Relaxed structures: P-3m1 SrZn2As2(10-11) on I-42d CuGaS2(103)

3 cells of SrZn2As2(10-11) on 2 of CuGaS2(103), with [01-1-1] along [3-1-1]; the film is strained by +3.3% and −4.3% in the plane and +0.5% along its normal. The learned potential PET-MAD placed the film on the substrate, for up to three pairs of terminations. DFT then relaxed up to 6 Å on each side of the interface, with the rest of the substrate held and the rest of the film rigid, and the same atoms of each slab alone.

The interface (42 As, 32 Cu, 32 Ga, 64 S, 21 Sr and 42 Zn atoms), relaxed in r2SCAN+rVV10:
233
Lattice="2.6528 9.5236 0 -10.611 0 0 0 0 60.48" pbc="T T F"
S -6.769 0.803 7.429
S -1.463 0.803 7.429
S -3.984 6.67 8.248
S 1.322 6.67 8.248
Ga -3.12 8.774 8.444
Ga 2.185 8.774 8.444
S -9.267 3.039 9.154
S -3.961 3.039 9.154
Cu -7.781 1.152 9.395
Cu -2.476 1.152 9.395
Ga -8.309 5.022 9.35
Ga -3.004 5.022 9.35
S -6.655 8.917 9.88
S -1.349 8.917 9.88
Cu -5.209 7.101 10.154
Cu 0.097 7.101 10.154
S -6.535 5.278 10.674
S -1.229 5.278 10.674
Ga -5.304 3.321 10.954
Ga 0.002 3.321 10.954
S -6.664 1.549 11.362
S -1.358 1.549 11.362
Ga -7.932 9.28 11.732
Ga -2.627 9.28 11.732
S -3.982 7.458 12.074
S 1.323 7.458 12.074
Cu -7.978 5.607 12.427
Cu -2.672 5.607 12.427
S -9.297 3.783 12.811
S -3.991 3.783 12.811
Cu -7.958 1.97 13.186
Cu -2.653 1.97 13.186
S -9.285 0.145 13.551
S -3.979 0.145 13.551
Ga -5.306 7.84 13.914
Ga 0 7.84 13.914
S -6.634 6.013 14.279
S -1.329 6.013 14.279
Ga -5.306 4.187 14.643
Ga 0 4.187 14.643
S -6.632 2.358 15.006
S -1.326 2.358 15.006
Cu -5.306 0.533 15.371
Cu 0 0.533 15.371
S -3.977 8.23 15.736
S 1.329 8.23 15.736
Cu -7.958 6.403 16.1
Cu -2.653 6.403 16.1
S -9.285 4.579 16.466
S -3.979 4.579 16.466
Ga -7.958 2.75 16.829
Ga -2.653 2.75 16.829
S -9.287 0.923 17.193
S -3.982 0.923 17.193
Ga -5.306 8.62 17.557
Ga 0 8.62 17.557
S -6.632 6.791 17.92
S -1.326 6.791 17.92
Cu -5.305 4.967 18.286
Cu 0 4.967 18.286
S -6.629 3.14 18.65
S -1.324 3.14 18.65
Cu -5.306 1.313 19.014
Cu 0 1.313 19.014
S -3.979 9.012 19.38
S 1.326 9.012 19.38
Ga -7.958 7.183 19.743
Ga -2.653 7.183 19.743
S -3.982 5.357 20.107
S 1.324 5.357 20.107
Ga -7.958 3.53 20.471
Ga -2.653 3.53 20.471
S -9.285 1.701 20.834
S -3.979 1.701 20.834
Cu -5.306 9.4 21.2
Cu 0 9.4 21.2
S -6.629 7.573 21.564
S -1.324 7.573 21.564
Cu -5.306 5.747 21.928
Cu 0 5.747 21.928
S -6.632 3.922 22.294
S -1.326 3.922 22.294
Ga -5.306 2.093 22.657
Ga 0 2.093 22.657
S -6.634 0.267 23.021
S -1.329 0.267 23.021
Ga -7.958 7.963 23.386
Ga -2.653 7.963 23.386
S -3.979 6.135 23.748
S 1.326 6.135 23.748
Cu -7.958 4.31 24.114
Cu -2.653 4.31 24.114
S -9.282 2.483 24.478
S -3.977 2.483 24.478
Cu -7.958 0.657 24.843
Cu -2.653 0.657 24.843
S -1.321 8.35 25.222
S -6.629 8.351 25.218
Ga -5.295 6.516 25.542
Ga 0.026 6.53 25.62
S -6.643 4.713 25.954
S -1.347 4.722 25.952
Ga -5.302 2.883 26.304
Ga -0.02 2.888 26.284
S -6.624 1.034 26.628
S -1.325 1.04 26.631
Cu -7.968 8.738 27.052
Cu -2.614 8.766 27.076
S -3.927 6.905 27.367
S 1.321 6.923 27.469
Cu -2.516 5.086 27.918
Cu -7.851 5.169 27.883
S -9.275 3.32 28.082
S -3.945 3.283 28.096
Ga -7.986 1.433 28.417
Ga -2.641 1.411 28.494
Ga -5.68 7.183 28.722
S -1.329 9.115 28.932
S -6.701 9.152 28.915
Cu -0.456 3.695 29.391
Ga 0.108 7.275 29.441
Cu -5.598 3.542 29.566
S -6.591 5.523 29.783
S -1.418 5.633 29.835
S -6.852 1.845 30.256
S -1.395 1.857 30.276
Cu 2.268 9.34 30.43
Cu -4.962 0.733 30.613
As 1.184 7.517 31.63
Zn -7.162 6.474 32.004
Zn -1.904 0.373 32.323
Sr -2.253 7.401 32.311
Sr 0.441 4.384 32.513
Zn -4.677 3.307 32.574
As -4.225 0.915 32.877
Sr -7.408 1.232 33.005
As -6.949 4.219 32.976
As -5.318 7.723 33.116
As -2.711 4.557 33.262
As 0.084 1.44 33.35
Zn -2.131 2.344 34.155
Zn -4.946 5.493 34.152
Zn -7.262 8.764 34.15
Zn -4.633 0.752 35.359
Zn -7.234 3.956 35.381
Zn 0.633 7.047 35.747
As 1.055 4.739 36.026
As -1.601 7.946 36.033
As -6.902 1.605 36.114
Sr -2.123 4.967 36.285
Sr -4.695 8.117 36.284
Sr -10.07 1.808 36.368
As -2.66 1.942 36.549
As -7.958 8.277 36.476
As -5.283 5.155 36.611
Zn -4.926 2.79 37.302
Zn -7.578 5.965 37.302
Zn 0.38 9.139 37.302
Zn -7.23 1.357 38.592
Zn 0.728 4.532 38.592
Zn -1.924 7.707 38.592
As -9.528 2.205 39.364
As -1.57 5.38 39.364
As -4.222 8.554 39.364
Sr -2.106 2.39 39.58
Sr -4.758 5.564 39.58
Sr -7.411 8.739 39.58
As -5.292 2.571 39.799
As -7.944 5.746 39.799
As 0.014 8.92 39.799
Zn -4.935 0.244 40.57
Zn -7.588 3.419 40.57
Zn 0.371 6.593 40.57
Zn -9.892 1.986 41.861
Zn -1.934 5.16 41.861
Zn -4.586 8.335 41.861
As -1.579 2.833 42.632
As -4.232 6.008 42.632
As -6.884 9.183 42.632
Sr -4.768 3.018 42.848
Sr -7.42 6.192 42.848
Sr 0.538 9.367 42.848
As -5.301 0.025 43.067
As -7.954 3.199 43.067
As 0.005 6.374 43.067
Zn -7.597 0.872 43.838
Zn 0.361 4.047 43.838
Zn -2.292 7.221 43.838
Zn -1.943 2.614 45.129
Zn -4.596 5.788 45.129
Zn -7.248 8.963 45.129
As -1.588 0.287 45.9
As -4.241 3.462 45.9
As -6.894 6.636 45.9
Sr -4.777 0.472 46.116
Sr -7.43 3.646 46.116
Sr 0.529 6.821 46.116
As -7.963 0.653 46.336
As -0.005 3.828 46.336
As -2.657 7.002 46.336
Zn 0.352 1.501 47.107
Zn -2.301 4.675 47.107
Zn -4.954 7.85 47.107
Zn -1.952 0.068 48.397
Zn -4.605 3.242 48.397
Zn -7.258 6.417 48.397
As -4.232 0.889 49.121
As -6.885 4.063 49.121
As 1.074 7.238 49.121
Sr -7.412 1.052 49.362
Sr 0.546 4.227 49.362
Sr -2.107 7.401 49.362
As 0.014 1.24 49.62
As -2.639 4.415 49.62
As -5.292 7.589 49.62
Zn -2.29 2.08 50.383
Zn -4.943 5.255 50.383
Zn -7.596 8.429 50.383
Zn -4.672 0.486 51.53
Zn -7.325 3.661 51.53
Zn 0.633 6.835 51.53
As -6.898 1.412 52.472
As 1.06 4.587 52.472
As -1.592 7.761 52.472
Sr -10.068 1.637 52.687
Sr -2.109 4.812 52.687
Sr -4.762 7.987 52.687
As -2.618 1.856 52.898
As -5.27 5.03 52.898
As -7.923 8.205 52.898
Zn -4.929 2.673 53.046
Zn -7.582 5.848 53.046
Zn 0.376 9.022 53.046

The strained slab of P-3m1 SrZn2As2(10-11) alone (42 As, 21 Sr and 42 Zn atoms), relaxed in r2SCAN+rVV10:
105
Lattice="2.6528 9.5236 0 -10.611 0 0 0 0 33.6" pbc="T T F"
Zn -1.953 0.183 6.637
Zn -4.606 3.358 6.637
Zn -7.258 6.533 6.637
As -4.259 1.002 6.746
As -6.912 4.177 6.746
As 1.046 7.351 6.746
Sr -7.393 1.225 6.985
Sr 0.565 4.4 6.985
Sr -2.088 7.574 6.985
As 0.029 1.445 7.17
As -2.624 4.62 7.171
As -5.277 7.794 7.17
Zn -2.168 2.382 8.107
Zn -4.821 5.556 8.107
Zn -7.473 8.731 8.107
Zn -4.599 0.782 9.256
Zn -7.252 3.957 9.256
Zn 0.706 7.131 9.256
As -6.886 1.627 10.04
As 1.072 4.802 10.04
As -1.581 7.977 10.04
Sr -10.063 1.811 10.285
Sr -2.105 4.985 10.285
Sr -4.757 8.16 10.285
As -2.643 1.967 10.514
As -5.296 5.142 10.514
As -7.949 8.316 10.514
Zn -4.915 2.794 11.253
Zn -7.568 5.969 11.253
Zn 0.391 9.143 11.253
Zn -7.219 1.361 12.544
Zn 0.739 4.536 12.544
Zn -1.914 7.71 12.544
As -9.517 2.209 13.315
As -1.559 5.384 13.315
As -4.211 8.558 13.315
Sr -2.095 2.394 13.531
Sr -4.747 5.568 13.531
Sr -7.4 8.743 13.531
As -5.281 2.575 13.75
As -7.933 5.75 13.75
As 0.025 8.924 13.75
Zn -4.924 0.248 14.521
Zn -7.577 3.423 14.521
Zn 0.381 6.597 14.521
Zn -9.881 1.99 15.812
Zn -1.923 5.164 15.812
Zn -4.575 8.339 15.812
As -1.568 2.837 16.583
As -4.221 6.012 16.583
As -6.873 9.187 16.583
Sr -4.757 3.022 16.799
Sr -7.409 6.197 16.799
Sr 0.549 9.371 16.799
As -5.29 0.029 17.019
As -7.943 3.203 17.019
As 0.016 6.378 17.019
Zn -7.586 0.876 17.79
Zn 0.372 4.051 17.79
Zn -2.281 7.225 17.79
Zn -1.932 2.618 19.08
Zn -4.585 5.793 19.08
Zn -7.237 8.967 19.08
As -1.577 0.291 19.852
As -4.23 3.466 19.852
As -6.883 6.64 19.852
Sr -4.766 0.476 20.067
Sr -7.419 3.65 20.067
Sr 0.539 6.825 20.067
As -7.952 0.657 20.287
As 0.006 3.832 20.287
As -2.646 7.006 20.287
Zn 0.363 1.505 21.058
Zn -2.29 4.679 21.058
Zn -4.943 7.854 21.058
Zn -1.941 0.072 22.348
Zn -4.594 3.246 22.348
Zn -7.247 6.421 22.348
As -4.221 0.893 23.072
As -6.874 4.067 23.072
As 1.085 7.242 23.072
Sr -7.402 1.056 23.314
Sr 0.557 4.231 23.314
Sr -2.096 7.405 23.314
As 0.025 1.244 23.571
As -2.628 4.419 23.571
As -5.281 7.593 23.571
Zn -2.279 2.084 24.334
Zn -4.932 5.259 24.334
Zn -7.585 8.433 24.334
Zn -4.661 0.49 25.481
Zn -7.314 3.665 25.481
Zn 0.644 6.839 25.481
As -6.887 1.416 26.423
As 1.071 4.591 26.423
As -1.581 7.765 26.423
Sr -10.057 1.641 26.638
Sr -2.098 4.816 26.638
Sr -4.751 7.991 26.638
As -2.607 1.86 26.849
As -5.26 5.034 26.849
As -7.912 8.209 26.849
Zn -4.918 2.677 26.998
Zn -7.571 5.852 26.998
Zn 0.387 9.026 26.998

The interface (42 As, 32 Cu, 32 Ga, 64 S, 21 Sr and 42 Zn atoms), relaxed in r2SCAN+rVV10:
233
Lattice="2.6528 9.5236 0 -10.611 0 0 0 0 60.48" pbc="T T F"
S -6.935 8.848 7.638
S -1.63 8.848 7.638
Cu -8.079 0.661 8.265
Cu -2.773 0.661 8.265
S -6.723 5.256 8.256
S -1.418 5.256 8.256
Cu -5.733 7.234 8.659
Cu -0.427 7.234 8.659
Ga -5.716 3.707 9.342
Ga -0.41 3.707 9.342
S -6.577 1.616 9.425
S -1.271 1.616 9.425
Ga -7.889 9.225 9.615
Ga -2.584 9.225 9.615
S -3.973 7.414 10.046
S 1.332 7.414 10.046
Cu -7.764 5.596 10.252
Cu -2.459 5.596 10.252
S -9.286 3.845 10.783
S -3.98 3.845 10.783
Cu -8.031 1.969 11.183
Cu -2.725 1.969 11.183
S -9.305 0.111 11.531
S -4 0.111 11.531
Ga -5.286 7.828 11.868
Ga 0.02 7.828 11.868
S -6.65 6.007 12.231
S -1.345 6.007 12.231
Ga -5.303 4.203 12.636
Ga 0.003 4.203 12.636
S -6.632 2.358 12.978
S -1.326 2.358 12.978
Cu -5.306 0.533 13.344
Cu 0 0.533 13.344
S -3.977 8.23 13.708
S 1.329 8.23 13.708
Cu -7.958 6.403 14.073
Cu -2.653 6.403 14.073
S -9.285 4.579 14.438
S -3.979 4.579 14.438
Ga -7.958 2.75 14.801
Ga -2.653 2.75 14.801
S -9.287 0.923 15.165
S -3.982 0.923 15.165
Ga -5.306 8.62 15.53
Ga 0 8.62 15.53
S -6.632 6.791 15.893
S -1.326 6.791 15.893
Cu -5.305 4.967 16.258
Cu 0 4.967 16.258
S -6.629 3.14 16.623
S -1.324 3.14 16.623
Cu -5.306 1.313 16.987
Cu 0 1.313 16.987
S -3.979 9.012 17.352
S 1.326 9.012 17.352
Ga -7.958 7.183 17.715
Ga -2.653 7.183 17.715
S -3.982 5.357 18.08
S 1.324 5.357 18.08
Ga -7.958 3.53 18.444
Ga -2.653 3.53 18.444
S -9.285 1.701 18.807
S -3.979 1.701 18.807
Cu -5.306 9.4 19.173
Cu 0 9.4 19.173
S -6.629 7.573 19.537
S -1.324 7.573 19.537
Cu -5.306 5.747 19.901
Cu 0 5.747 19.901
S -6.632 3.922 20.267
S -1.326 3.922 20.267
Ga -5.306 2.093 20.63
Ga 0 2.093 20.63
S -6.634 0.267 20.994
S -1.329 0.267 20.994
Ga -7.958 7.963 21.358
Ga -2.653 7.963 21.358
S -3.979 6.135 21.721
S 1.326 6.135 21.721
Cu -7.958 4.31 22.087
Cu -2.653 4.31 22.087
S -9.282 2.483 22.451
S -3.977 2.483 22.451
Cu -7.958 0.657 22.815
Cu -2.653 0.657 22.815
S -6.632 8.356 23.181
S -1.326 8.356 23.181
Ga -5.306 6.527 23.544
Ga 0 6.527 23.544
S -6.634 4.7 23.908
S -1.329 4.7 23.908
Ga -5.306 2.873 24.272
Ga 0 2.873 24.272
S -6.632 1.045 24.635
S -1.326 1.045 24.635
Cu -7.977 8.741 24.971
Cu -2.692 8.732 24.95
S -3.987 6.917 25.379
S 1.343 6.902 25.367
Cu -7.942 5.082 25.749
Cu -2.654 5.094 25.762
S -3.956 3.242 26.108
S -9.273 3.256 26.085
Ga -7.931 1.446 26.488
Ga -2.599 1.431 26.533
S -1.305 9.11 26.704
S -6.679 9.171 26.792
Ga -5.347 7.401 27.176
Ga 0.016 7.352 27.193
S -6.508 5.429 27.493
S -1.21 5.395 27.507
Cu 0.047 3.527 27.966
Cu -5.155 3.653 28.037
S -6.528 1.797 28.254
S -1.346 1.807 28.407
Cu -2.717 9.388 28.464
Cu 2.532 9.404 28.613
Ga -8.253 5.64 28.848
Ga -3.008 5.659 28.763
S -4.031 7.621 29.03
S 1.271 7.561 29.077
S -9.145 3.845 29.716
S -3.943 4.056 29.962
Ga -7.868 1.886 30.13
S -3.981 0.18 30.172
Ga -2.814 2.019 30.318
S -9.392 0.294 30.365
Zn -4.914 0.679 32.215
Zn 0.165 7.095 32.409
Sr -5.291 8.206 32.361
As -7.154 1.71 32.542
Zn -7.79 4.092 32.463
Sr 0.187 1.738 32.738
As 0.503 4.752 32.789
Sr -2.599 5.017 32.793
As -2.128 7.903 32.862
As -2.914 2.045 32.966
As -5.801 5.313 33.03
As 2.135 8.331 33.088
Zn -5.302 3.005 33.748
Zn -0.047 9.22 33.941
Zn -8.021 6.154 34.048
Zn 0.192 4.568 35.211
Zn -7.755 1.334 35.313
Zn -2.466 7.667 35.257
As 0.594 2.215 35.895
As -4.74 8.541 35.877
As -2.097 5.351 35.96
Sr -2.548 2.389 36.131
Sr -5.255 5.576 36.11
Sr -7.891 8.742 36.131
As -5.747 2.544 36.242
As -8.425 5.734 36.436
As -0.472 8.932 36.384
Zn -5.405 0.212 37.114
Zn -8.058 3.387 37.114
Zn -0.1 6.561 37.114
Zn 0.249 1.954 38.405
Zn -2.404 5.129 38.405
Zn -5.057 8.303 38.405
As -2.049 2.802 39.176
As -4.702 5.976 39.176
As -7.355 9.151 39.176
Sr -5.238 2.986 39.392
Sr -7.891 6.161 39.392
Sr 0.068 9.335 39.392
As -8.424 3.168 39.611
As -0.466 6.342 39.611
As -3.118 9.517 39.611
Zn -8.067 0.841 40.382
Zn -0.109 4.015 40.382
Zn -2.762 7.19 40.382
Zn -2.413 2.582 41.673
Zn -5.066 5.757 41.673
Zn -7.719 8.931 41.673
As -2.058 0.256 42.444
As -4.711 3.43 42.444
As -7.364 6.605 42.444
Sr -5.247 0.44 42.66
Sr -7.9 3.615 42.66
Sr 0.058 6.789 42.66
As -8.433 0.621 42.88
As -0.475 3.796 42.88
As -3.127 6.971 42.88
Zn -0.118 1.469 43.651
Zn -2.771 4.644 43.651
Zn -5.424 7.818 43.651
Zn -2.422 0.036 44.941
Zn -5.075 3.211 44.941
Zn -7.728 6.385 44.941
As -4.72 0.884 45.713
As -7.373 4.058 45.713
As 0.585 7.233 45.713
Sr -7.909 1.068 45.928
Sr 0.049 4.243 45.928
Sr -2.604 7.417 45.928
As -0.484 1.25 46.148
As -3.137 4.424 46.148
As -5.79 7.599 46.148
Zn -2.78 2.097 46.919
Zn -5.433 5.272 46.919
Zn -8.086 8.446 46.919
Zn -5.084 0.664 48.209
Zn -7.737 3.839 48.209
Zn 0.221 7.013 48.209
As -7.364 1.485 48.933
As 0.594 4.66 48.933
As -2.058 7.834 48.933
Sr 0.066 1.649 49.175
Sr -2.587 4.823 49.175
Sr -5.239 7.998 49.175
As -3.118 1.837 49.432
As -5.771 5.011 49.432
As 2.187 8.186 49.432
Zn -5.422 2.677 50.195
Zn -8.075 5.851 50.195
Zn -0.117 9.026 50.195
Zn -7.804 1.083 51.342
Zn 0.154 4.257 51.342
Zn -2.499 7.432 51.342
As -10.03 2.009 52.284
As -2.072 5.183 52.284
As -4.725 8.358 52.284
Sr -2.589 2.234 52.499
Sr -5.242 5.409 52.499
Sr -7.894 8.583 52.499
As -5.75 2.452 52.71
As -8.403 5.627 52.71
As -0.444 8.801 52.71
Zn -5.409 0.095 52.859
Zn -8.062 3.27 52.859
Zn -0.103 6.444 52.859
